Relaxed structures: amorphous In43Zn36Sn21 oxide

A learned potential made each cell by melting and quenching, and DFT then relaxed it at 0 K.

A cell of the glass, with its volume free (In18O60Sn9Zn15), relaxed in r2SCAN+rVV10:
102
Lattice="10.8478 0 0 0 10.8478 0 0 0 10.8478" pbc="T T T"
O 2.268 4.206 0.019
O 5.99 6.58 0.135
Zn 5.392 8.512 0.132
O 7.572 4.048 0.176
In 0.621 8.47 0.207
Zn 2.464 0.29 0.335
O 6.852 0.771 0.483
Sn 0.766 2.818 0.523
O 7.437 8.809 0.519
O 2.636 7.517 0.898
O 9.778 9.702 0.879
Zn 6.679 2.696 1.129
In 9.211 5.234 1.117
O 4.599 9.883 1.199
O 10.277 1.577 1.442
In 3.844 3.157 1.364
O 1.604 9.894 1.471
O 2.281 1.864 1.599
In 1.98 5.69 1.697
O 4.012 5.092 2.04
Zn 5.847 6.182 1.981
O 10.635 7.273 1.959
O 0.699 4.075 2.168
Sn 8.779 8.385 2.168
O 7.875 6.589 2.339
Zn 0.097 10.8 2.309
In 6.027 0.091 2.449
O 5.383 2.149 2.448
In 3.306 8.953 2.621
O 8.855 4.138 2.814
Zn 9.276 2.297 2.903
O 7.289 9.323 3.209
O 7.685 1.251 3.447
O 4.882 7.422 3.358
O 6.198 4.734 3.54
O 9.993 9.419 3.561
O 1.929 6.251 3.731
In 1.4 2.797 3.752
O 4.818 10.082 3.989
Zn 6.49 2.816 4.114
Sn 8.048 5.466 4.118
Sn 0.488 7.622 4.109
O 1.861 9.072 4.145
O 2.392 1.049 4.177
In 4.28 5.441 4.152
O 10.467 1.343 4.302
O 9.55 6.824 4.575
O 2.964 3.876 4.673
Sn 6.058 8.519 4.689
In 8.725 10.79 4.759
Zn 4.057 0.735 5.029
O 0.333 4.004 5.181
O 7.017 6.775 5.336
O 5.497 1.881 5.427
In 1.258 10.754 5.4
O 8.029 3.917 5.45
Sn 1.871 5.149 5.891
O 7.708 9.323 5.871
O 3.83 5.857 6.133
O 1.087 7.025 6.055
In 9.88 2.768 6.17
Zn 8.761 7.662 6.204
O 10.807 9.48 6.419
O 5.183 8.753 6.469
O 8.745 1.045 6.586
O 3.028 0.057 6.773
O 0.604 1.358 7.097
Zn 7.598 4.787 7.112
In 5.434 2.231 7.375
Zn 6.757 9.792 7.544
In 4.822 6.994 7.555
O 9.345 4.041 7.838
O 1.345 4.771 7.794
O 9.758 7.22 7.77
Sn 0.856 8.112 7.771
In 9.976 10.796 7.947
O 3.5 2.771 7.968
Zn 4.105 9.741 8.043
Sn 2.264 1.246 8.247
O 6.765 6.126 8.185
O 2.913 8.14 8.175
O 5.834 0.442 8.296
O 6.725 3.448 8.379
O 8.331 9.502 8.81
In 10.482 5.506 8.866
Zn 2.763 4.266 8.983
O 5.633 8.543 9.041
O 4.089 5.676 9.092
O 0.517 9.611 9.133
In 8.555 2.998 9.457
In 7.645 7.525 9.508
O 3.479 0.163 9.562
O 9.199 1.097 9.576
O 1.011 6.956 9.595
In 5.844 4.808 9.834
O 1.233 1.537 9.915
Zn 3 7.067 9.88
Zn 5.223 0.921 10.086
O 9.222 6.535 10.38
O 10.237 3.993 10.464
O 5.079 2.882 10.571
Sn 8.322 10.485 10.584

A cell of the glass, with its volume free (In18O60Sn9Zn15), relaxed in r2SCAN+rVV10:
102
Lattice="10.8713 0 0 0 10.8713 0 0 0 10.8713" pbc="T T T"
O 9.203 1.877 0.02
O 2.224 4.406 0.03
O 6.549 2.293 0.085
O 9.826 4.66 0.159
In 5.186 9.189 0.197
O 4.874 4.994 0.356
Zn 9.485 6.542 0.54
Sn 8.128 3.5 0.745
O 3.616 1.881 0.79
O 2.889 7.301 0.796
O 6.67 10.595 1.035
O 5.982 7.495 1.191
Zn 5.358 1.276 1.282
In 0.652 4.152 1.346
Zn 3.629 3.655 1.506
O 7.423 5.281 1.517
Sn 2.338 0.592 1.644
O 3.803 9.975 1.554
O 0.779 2.04 1.758
Zn 10.311 9.141 1.806
Zn 9.843 1.445 1.9
O 1.272 9.671 2.036
O 9.515 7.439 2.25
O 8.328 2.558 2.567
In 5.56 5.89 2.565
O 5.136 3.89 2.745
In 2.844 8.39 2.709
O 9.433 10.632 2.741
O 2.246 4.288 2.895
O 10.326 4.48 2.92
In 7.382 0.077 3.116
O 5.665 1.153 3.211
O 2.753 1.368 3.504
Zn 10.625 6.229 3.524
O 4.053 6.896 3.647
In 8.147 7.514 3.745
Zn 1.357 2.735 3.779
O 1.313 7.244 3.759
O 6.738 9.049 3.753
Sn 5.291 2.727 4.31
In 8.971 3.744 4.334
In 2.568 5.618 4.547
O 6.417 6.531 4.497
O 3.652 9.374 4.468
Zn 10.188 0.346 4.597
O 10.582 2.314 4.741
O 9.121 5.854 4.793
Sn 5.248 8.306 4.949
O 9.477 8.547 5.095
O 8.256 0.666 5.194
O 6.968 3.496 5.163
Zn 0.701 8.487 5.215
In 2.803 0.284 5.267
O 0.856 10.369 5.287
O 4.184 4.287 5.375
O 1.094 4.769 5.84
O 4.801 1.595 5.912
Zn 8.209 9.835 6.045
In 6.055 5.28 6.228
O 2.191 2.159 6.262
O 1.954 7.299 6.334
Zn 9.137 7.046 6.375
O 6.238 9.475 6.413
Zn 7.773 2.103 6.54
O 4.858 7.263 6.693
In 0.266 2.886 6.755
O 9.103 3.48 6.877
Sn 3.789 3.082 7.098
O 3.443 10.302 7.103
O 7.567 6.207 7.33
In 5.405 0.202 7.606
Sn 1.256 5.823 7.564
O 8.566 8.829 7.646
O 5.503 3.939 7.716
In 3.178 8.311 7.709
O 10.325 6.794 7.937
In 6.625 8.018 8.097
O 7.058 1.393 8.205
O 2.841 4.511 8.235
O 0.184 4.357 8.472
In 9.025 4.988 8.505
O 0.992 9.341 8.549
O 4.077 1.688 8.616
O 0.856 1.774 8.623
In 2.415 0.304 8.767
Sn 10.005 8.62 9.007
O 2.185 6.914 9.05
Zn 6.063 2.958 9.22
O 6.217 9.798 9.261
Zn 1.633 3.355 9.418
O 5.204 6.943 9.42
O 3.554 9.359 9.587
O 7.457 4.427 9.775
O 8.224 7.113 9.922
O 9.416 10.311 9.914
Zn 10.665 0.917 10.024
In 7.614 0.436 10.127
Sn 3.447 5.956 10.242
In 1.787 8.812 10.638
O 1.51 0.141 10.681
Sn 6.607 6.123 10.661
O 10.713 8.025 10.826

A cell of the glass, with its volume free (In18O58Sn8Zn15), relaxed in r2SCAN+rVV10:
99
Lattice="10.7852 0 0 0 10.7852 0 0 0 10.7852" pbc="T T T"
In 1.706 9.183 0.015
Zn 6.327 9.725 0.224
O 5.537 0.739 0.294
In 7.635 4.942 0.347
Zn 8.568 1.52 0.498
O 7.26 2.898 0.533
O 8.111 10.42 0.64
O 2.199 1.407 0.72
O 0.043 10.232 0.707
O 4.541 3.353 0.837
O 9.7 5.045 0.812
O 1.133 7.405 1.094
O 1.73 4.295 1.268
Zn 9.852 7.137 1.326
Zn 5.465 6.745 1.396
O 10.201 2.118 1.453
O 3.61 6.154 1.457
O 3.089 9.863 1.457
O 6.048 8.553 1.769
In 5.747 1.908 2.041
O 6.878 5.608 2.138
Zn 10.197 0.131 2.408
Sn 10.768 3.849 2.409
Zn 3.563 4.044 2.5
In 2.345 0.905 2.763
Zn 4.419 9.301 2.798
Sn 2.231 6.682 2.854
O 9.219 8.12 2.977
O 5.824 0.01 3.134
O 0.266 5.766 3.142
O 3.972 2.186 3.226
In 7.493 9.411 3.175
O 8.622 0.402 3.458
O 1.294 2.813 3.62
O 6.64 2.816 3.672
O 9.272 3.551 3.778
O 3.802 7.718 3.754
O 0.69 0.169 3.878
In 7.33 4.804 3.942
O 3.032 5.132 4.044
O 1.202 7.967 3.965
O 3.312 10.458 4.267
Sn 10.232 7.18 4.524
Sn 8.229 1.961 4.638
In 4.894 0.836 4.839
O 8.473 6.303 5.021
O 5.865 5.833 5.15
In 1.744 9.511 5.22
In 0.59 1.834 5.315
O 7.023 9.093 5.375
Zn 3.004 3.796 5.461
In 3.885 6.654 5.512
O 6.765 1.088 5.781
O 7.817 3.708 5.921
Sn 6.936 7.263 6.049
O 10.526 8.689 6.006
O 4.245 2.38 6.15
O 9.513 1.443 6.232
O 0.063 6.006 6.216
O 1.268 0.242 6.667
O 1.693 2.959 6.698
In 6.125 2.959 6.847
O 2.577 8.199 6.767
In 9.091 5.101 6.926
O 3.411 5.228 6.919
Zn 10.06 10.344 6.93
O 4.572 10.511 7.022
O 5.183 7.442 7.175
In 6.756 10.437 7.408
In 2.917 1.209 7.563
In 0.681 7.52 7.618
O 7.907 6.698 7.679
Zn 1.826 4.47 7.937
O 8.609 9.72 8.077
Zn 8.918 2.079 8.165
Sn 4.038 8.89 8.169
O 6.976 1.572 8.345
O 5.965 4.118 8.516
O 9.093 3.949 8.629
In 4.772 5.785 8.639
O 0.787 5.874 8.966
O 0.358 8.923 9.133
O 5.983 9.167 9.105
O 2.88 10.19 9.231
O 3.79 1.992 9.251
Zn 7.317 7.576 9.329
O 3.2 4.705 9.516
O 3.497 7.446 9.466
O 9.659 0.965 9.558
O 1.036 3.035 9.553
In 5.785 2.489 9.838
Zn 10.479 4.438 9.874
Sn 9.425 9.698 10
O 6.206 6.237 10.279
O 8.837 7.823 10.542
Zn 0.413 1.446 10.622
Sn 2.757 3.131 10.635
In 2.208 6.161 10.587
Zn 3.734 0.297 10.736

A cell of the glass, with its volume free (In18O60Sn9Zn15), relaxed in r2SCAN+rVV10:
102
Lattice="10.9313 0 0 0 10.9313 0 0 0 10.9313" pbc="T T T"
O 5.028 1.291 0.033
O 1.699 4.777 0.026
Zn 8.82 10.214 0.209
In 2.029 6.932 0.372
Sn 1.364 10.65 0.614
O 9.86 3.584 0.837
Zn 4.542 8.818 0.789
Zn 10.338 1.844 1.174
O 7.062 2.763 1.204
O 6.217 7.612 1.189
In 2.499 3.306 1.315
O 8.715 5.988 1.25
Sn 6.406 0.823 1.486
Sn 9.911 7.584 1.47
O 1.459 1.532 1.652
O 3.546 7.309 1.679
O 4.443 3.818 1.814
In 5.051 5.903 1.884
O 10.9 9.5 1.852
O 2.68 9.915 1.954
O 5.41 10.005 2.088
O 7.978 10.592 2.168
In 8.335 4.136 2.255
O 0.764 6.89 2.251
In 6.929 8.665 2.804
O 10.04 1.333 3.026
O 5.369 1.418 3.122
O 1.686 3.78 3.223
O 6.519 5.126 3.165
O 8.977 8.343 3.172
In 1.473 8.652 3.32
Zn 5.604 3.328 3.544
Sn 9.556 10.357 3.466
In 3.959 10.74 3.497
O 9.627 4.707 3.797
In 0.609 5.439 3.841
In 0.909 1.912 3.894
O 7.533 2.767 4.014
O 5.881 8.008 4.469
O 0.375 10.235 4.451
O 2.673 1.13 4.642
Zn 6.872 1.055 4.632
O 4.188 5.88 4.643
O 2.94 9.226 4.703
O 0.77 7.294 4.849
Zn 6.226 6.083 4.856
O 8.395 10.776 5.09
Zn 3.907 7.68 5.198
O 5.414 10.813 5.304
In 8.626 3.851 5.398
O 4.934 2.977 5.642
O 10.703 2.384 5.739
O 1.425 4.849 5.828
In 3.448 4.409 5.854
In 3.996 1.117 6.257
O 7.974 7.965 6.302
In 6.231 9.13 6.311
In 1.256 10.034 6.269
Zn 9.259 1.061 6.398
O 7.06 5.139 6.363
O 9.826 5.136 6.692
In 0.467 6.711 6.79
O 8.051 2.5 6.926
O 4.494 8.136 7.098
Sn 0.42 3.636 7.183
Zn 6.058 3.39 7.297
Zn 8.901 9.368 7.388
O 2.757 10.794 7.419
O 10.37 10.737 7.479
Sn 8.258 6.364 7.55
O 1.411 8.384 7.597
O 2.328 3.061 7.705
O 4.327 4.936 7.731
O 7.119 10.252 7.889
O 9.834 7.663 8.002
O 4.875 1.367 8.128
O 0.908 5.271 8.445
Zn 5.015 6.66 8.358
In 3.138 8.993 8.614
O 6.799 7.14 8.727
O 10.398 2.833 8.811
Zn 8.448 3.199 8.786
Zn 0.031 0.913 9.032
Zn 3.168 1.661 9.039
Sn 2.798 4.767 9.087
O 6.6 3.062 9.15
Sn 5.926 0.148 9.298
O 8.664 5.209 9.255
Zn 0.079 8.29 9.358
O 3.278 6.735 9.507
O 1.79 0.762 9.879
O 4.689 9.565 9.888
O 3.629 3.293 10.159
In 10.497 4.845 10.291
O 1.657 8.966 10.36
O 7.36 0.327 10.623
In 7.426 6.646 10.639
O 0.017 6.865 10.694
O 10.38 0.343 10.847
Sn 5.572 3.329 10.847
O 5.767 5.306 10.871
O 8.838 8.378 10.873

A cell of the glass, with its volume free (In18O60Sn9Zn15), relaxed in r2SCAN+rVV10:
102
Lattice="10.8424 0 0 0 10.8424 0 0 0 10.8424" pbc="T T T"
O 3.279 2.774 0.019
O 1.167 4.75 0.037
In 0.228 6.577 0.038
O 4.495 7.998 0.177
O 7.066 9.148 0.218
O 9.431 7.938 0.463
O 8.887 2.069 0.592
O 3.951 5.356 0.727
Sn 10.84 1.097 0.778
In 2.757 9.369 0.989
Zn 4.505 1.454 1.106
O 1.011 8.264 1.118
Sn 2.435 3.985 1.434
O 6.861 6.251 1.381
O 9.711 10.416 1.426
O 1.698 0.354 1.573
O 5.68 3.088 1.611
O 0.636 2.73 2.005
In 4.898 6.861 2.022
Zn 6.653 9.842 1.985
O 4.421 10.517 1.97
In 7.55 2.469 2.202
O 10.229 6.283 2.226
Sn 10.258 8.425 2.305
Zn 8.332 5.858 2.533
O 3.165 8.075 2.67
O 3.293 2.634 2.818
O 1.84 5.126 2.913
O 7.12 0.596 2.96
O 8.707 3.967 3.041
O 5.818 8.489 3.174
O 8.549 8.886 3.206
Sn 1.678 1.419 3.329
Zn 4.854 3.734 3.413
In 10.719 4.384 3.423
Zn 8.9 10.776 3.562
O 4.81 5.659 3.811
Sn 4.16 9.543 3.813
O 10.786 0.406 3.945
In 1.96 6.845 4.048
O 0.37 8.289 4.158
O 6.416 3.022 4.331
O 8.226 6.317 4.442
Zn 7.275 8.063 4.445
O 2.588 10.824 4.41
O 0.906 2.769 4.667
O 0.276 5.602 5.104
In 6.374 1.154 5.218
In 7.641 4.489 5.246
O 3.451 8.142 5.182
O 8.327 0.612 5.387
Zn 10.039 1.705 5.351
O 5.11 10.417 5.35
In 1.046 9.8 5.529
O 9.319 3.428 5.826
O 2.713 5.656 5.769
Sn 4.547 6.388 5.755
In 9.877 7.1 5.766
O 6.067 7.615 5.944
O 3.665 2.763 6.216
In 1.749 3.878 6.152
O 8.454 8.565 6.214
O 5.821 4.915 6.459
O 10.64 0.211 6.692
Zn 2.924 1.102 6.771
O 0.629 8.159 6.934
Zn 4.389 9.176 6.869
Zn 8.777 10.311 6.866
O 2.615 10.143 7.106
O 8.415 5.846 7.165
O 6.124 1.851 7.273
Zn 9.887 4.4 7.377
Sn 5.006 3.485 7.548
Zn 1.818 6.635 7.457
O 3.849 7.23 7.631
Sn 7.173 7.69 7.606
O 1.494 2.227 7.652
O 0.849 4.872 7.849
O 5.945 9.285 8.083
In 10.483 1.375 8.4
O 3.677 4.547 8.639
O 8.561 0.266 8.666
O 8.946 3.082 8.65
Zn 7.708 4.882 8.784
In 1.575 9.292 8.758
O 8.54 8.106 8.992
In 7.193 1.747 9.151
O 6.369 6.498 9.18
In 1.919 3.539 9.286
O 6.221 3.668 9.271
O 1.738 7.26 9.444
In 3.933 6.551 9.612
O 0.149 10.534 9.77
O 3.153 10.08 9.911
In 5.264 9.768 9.976
O 0.314 2.38 10.117
O 9.022 5.477 10.274
In 9.016 9.779 10.258
O 5.8 0.891 10.443
Zn 9.612 3.654 10.525
Sn 7.692 7.128 10.647
Zn 5.081 3.911 10.808

A cell of the glass, with its volume free (In18O60Sn9Zn15), relaxed in r2SCAN+rVV10:
102
Lattice="10.8172 0 0 0 10.8172 0 0 0 10.8172" pbc="T T T"
In 5.284 7.389 0.005
O 7.156 3.892 0.193
Zn 2.789 5.322 0.242
Zn 9.077 3.224 0.511
O 9.532 6.925 0.486
O 6.219 9.15 0.505
Zn 0.151 0.357 0.604
In 3.324 1.803 0.726
Zn 2.612 9.282 0.789
O 4.016 10.643 0.994
O 0.746 9.38 1.27
Zn 8.297 0.251 1.423
O 5.155 2.549 1.422
O 6.408 6.328 1.402
O 9.843 1.582 1.542
O 1.721 6.458 1.469
Sn 5.86 4.454 1.69
Sn 10.727 5.597 1.752
O 3.948 8.085 1.774
O 3.879 5.013 1.925
O 9.01 4.576 2.062
In 8.09 7.326 2.225
O 8.991 9.411 2.319
Sn 5.237 9.724 2.285
O 6.785 0.312 2.601
O 2.27 1.855 2.592
O 0.749 3.986 2.639
Sn 0.268 2.092 3.142
Sn 3.043 6.744 3.082
O 10.24 7.105 3.139
Zn 2.656 3.818 3.191
Sn 0.038 9.071 3.178
O 6.548 8.546 3.266
O 6.523 3.763 3.392
In 5.688 1.814 3.562
O 0.618 0.067 3.783
O 1.956 8.376 3.82
O 4.469 10.81 3.882
In 8.48 4.038 4.063
O 9.327 2.056 4.174
O 7.876 6.297 4.153
O 4.674 6.392 4.231
O 4.044 2.957 4.324
In 7.682 10.059 4.321
O 2.236 5.396 4.405
In 2.849 1.111 4.734
Zn 6.261 7.295 4.805
Zn 9.638 6.631 5.048
O 1.084 2.175 5.132
O 9.538 9.548 5.104
O 6.791 0.952 5.241
In 4.882 4.619 5.331
O 9.681 4.703 5.646
In 10.34 0.755 5.661
O 6.872 3.852 5.872
In 2.008 8.696 5.895
O 6.549 8.996 5.911
O 0.38 7.288 6.044
O 3.095 10.392 6.264
In 1.606 5.472 6.389
In 5.164 10.448 6.536
O 4.718 1.733 6.63
Zn 7.795 5.368 6.679
O 5.941 6.379 6.726
Sn 6.765 2.15 6.918
O 8.562 7.131 6.924
O 3.572 4.571 7.026
O 0.551 10.149 6.983
O 8.983 1.75 7.081
O 2.788 7.199 7.141
Zn 9.81 3.535 7.233
In 10.008 8.587 7.317
Sn 6.916 8.047 7.746
Zn 4.373 6.237 7.88
O 1.805 2.01 8.012
O 0.563 4.555 8.021
O 6.712 0.506 8.051
In 3.829 2.805 8.21
O 5.232 9.053 8.329
O 8.601 4.712 8.386
O 6.012 3.329 8.516
O 8.393 9.255 8.487
In 1.591 0.063 8.708
In 8.758 0.558 8.941
O 0.259 7.59 8.999
Zn 2.248 7.682 8.964
Zn 6.913 4.876 9.315
In 9.995 5.864 9.317
O 6.618 6.764 9.324
Sn 0.93 3.084 9.54
O 9.826 2.422 9.628
O 4.453 1.405 9.713
O 2.621 9.402 9.655
O 10.46 10.352 9.715
O 3.7 6.52 9.768
In 5.597 10.487 9.831
O 2.83 3.66 10.105
Zn 6.183 2.319 10.344
O 7.447 0.803 10.588
O 1.528 1.365 10.584
Zn 10.385 8.576 10.622
O 0.136 4.611 10.738
